Relaxed surfaces of CaWO4 (I41/a)

Miller indices refer to the conventional cell with roughly a = 5.2 Å, c = 11.4 Å. A slab's termination, or an adsorbate's site, needn't be the most stable one. Unless it was free, the lattice is the bulk crystal's, which may come from another functional.

A (112) slab (8 Ca, 32 O and 8 W atoms), relaxed in r2SCAN:
48
Lattice="6.7754 0 0 0 7.4149 0 0 0 27.8465" pbc="T T F"
O 1.496 0.789 7.549
O 4.549 0.484 8.465
O 6.756 6.074 8.669
O 4.132 4.953 8.854
W 1.693 0.978 9.236
W 5.123 6.42 9.248
O 2.653 2.512 9.426
Ca 4.959 2.678 9.37
Ca 1.806 4.772 9.404
O 0.08 1.386 9.935
O 2.385 6.899 10.035
O 6.436 4.215 10.605
O 5.125 6.729 11.033
O 2.448 4.267 11.591
O 4.648 2.427 11.685
O 2.052 1.341 12.097
Ca 6.456 0.908 12.331
W 3.048 2.789 12.402
W 6.423 4.623 12.351
Ca 3.075 6.511 12.35
O 0.658 6.079 12.594
O 4.81 4.92 13.074
O 0.312 3.188 13.188
O 4.406 0.618 13.684
O 3.058 3.089 14.163
O 0.378 0.52 14.659
O 2.655 6.203 14.772
O 0.031 5.043 15.253
W 4.417 0.918 15.445
Ca 1.009 2.799 15.516
Ca 4.389 4.611 15.496
W 1.041 6.499 15.495
O 5.412 2.367 15.749
O 2.816 1.28 16.161
O 5.016 6.856 16.256
O 2.339 4.393 16.813
O 1.028 6.907 17.241
O 5.079 4.223 17.812
O 0.61 2.322 17.911
O 4.811 1.196 18.421
Ca 5.658 6.35 18.442
Ca 2.506 1.029 18.477
W 5.771 2.729 18.61
W 2.342 4.702 18.598
O 3.332 6.169 18.992
O 0.708 5.048 19.178
O 2.916 3.223 19.382
O 5.968 2.918 20.298

A (101) slab (6 Ca, 24 O and 6 W atoms), relaxed in r2SCAN:
36
Lattice="5.2431 0 0 -2.6216 6.2476 0 0 0 28.1078" pbc="T T F"
O -0.221 1.93 7.402
Ca 1.253 0.141 7.809
O 3.301 4.186 7.83
O 0.587 5.086 8.33
W 3.971 2.731 8.584
O 2.578 1.635 8.906
O -0.057 0.326 9.654
W 1.3 5.327 9.924
O -0.43 3.107 10.137
O 2.145 3.913 10.631
O -0.012 5.892 11.008
Ca 1.313 1.703 11.083
Ca -1.311 4.234 12.243
O 5.167 0.007 12.337
O 3.121 1.99 12.725
O 0.496 2.785 13.075
W 3.92 0.573 13.478
O 0.036 5.596 13.779
O 2.586 4.347 14.329
W 1.323 3.122 14.63
O 4.747 0.91 15.033
O 2.122 1.705 15.383
O 0.077 3.688 15.771
Ca -1.31 5.709 15.865
Ca 3.93 1.992 17.025
O 2.634 4.05 17.1
O 0.476 6.03 17.476
O 0.43 0.588 17.971
W 1.322 4.615 18.184
O 0.057 3.369 18.453
O 2.665 2.06 19.201
W 1.272 0.964 19.524
O 2.035 4.857 19.778
Ca -1.253 3.554 20.299
O -0.679 5.757 20.278
O 0.221 1.765 20.706

A (001) slab (4 Ca, 16 O and 4 W atoms), relaxed in r2SCAN:
24
Lattice="5.2431 0 0 0 5.2431 0 0 0 25.477" pbc="T T F"
O 4.097 3.044 7.558
O 1.146 4.82 7.558
Ca 2.622 1.311 8.577
W 0 3.932 8.557
O 0.921 2.648 9.46
O 4.322 5.217 9.46
O 3.492 2.671 10.353
O 1.751 5.193 10.353
Ca 0 1.311 11.314
W 2.622 3.932 11.292
O 1.375 3.126 12.281
O 3.868 4.739 12.281
O 1.375 0.504 13.196
O 3.868 2.117 13.196
W 2.622 1.311 14.185
Ca 0 3.932 14.163
O 3.492 0.05 15.124
O 1.751 2.572 15.124
O 0.921 0.027 16.016
O 4.322 2.595 16.016
W 0 1.311 16.92
Ca 2.622 3.932 16.9
O 4.097 0.423 17.919
O 1.146 2.199 17.919

A (114) slab (10 Ca, 40 O and 10 W atoms), relaxed in r2SCAN:
60
Lattice="7.4149 0 0 3.7074 9.3349 0 0 0 28.4826" pbc="T T F"
O 7.286 8.043 7.601
W 6.714 7.881 9.216
O 3.317 1.504 9.333
Ca 10.268 8.087 9.356
O 5.084 8.73 9.438
O 6.508 6.15 9.479
O 6.29 1.101 9.614
O 2.91 5.784 9.759
O 8.145 8.389 10.237
Ca 1.124 1.624 10.262
W 4.763 1.839 10.295
O 4.954 3.586 10.282
O 2.256 3.384 11.347
W 2.719 5.117 11.378
Ca 6.361 5.057 11.496
O 3.247 7.943 11.631
O 4.386 1.31 11.986
O 6.885 2.667 11.991
O 8.671 5.924 12.019
O 6.097 7.42 11.977
O 1.329 0.681 12.38
O 4.191 5.372 12.399
W 4.686 8.275 12.631
Ca 8.361 8.263 12.564
Ca 2.823 2.147 13.639
W 6.518 2.094 13.643
O 6.252 0.321 13.765
O 6.847 4.966 13.872
O 5.057 2.947 14.236
O 2.358 4.444 14.247
O 6.752 9.067 14.192
O 4.37 7.658 14.291
O 7.983 2.424 14.611
O 8.578 7.07 14.718
Ca 4.592 5.243 14.844
W 8.312 5.296 14.84
W 6.436 8.451 15.852
Ca 10.177 8.463 15.919
O 3.224 2.018 16.084
O 6.086 6.71 16.102
O 6.159 1.467 16.463
O 7.945 4.724 16.491
O 3.029 6.081 16.496
O 5.025 9.305 16.506
O 7.875 8.783 16.851
Ca 1.054 2.333 16.986
W 4.696 2.274 17.105
O 5.158 4.006 17.135
O 2.461 3.805 18.201
W 2.652 5.552 18.188
Ca 6.291 5.766 18.221
O 10.392 8.337 18.245
O 4.505 1.606 18.724
O 8.54 6.29 18.868
O 0.907 1.24 19.003
O 6.038 7.996 19.044
O 4.098 5.887 19.15
Ca 8.269 8.638 19.127
W 4.409 8.845 19.267
O 3.836 8.683 20.882
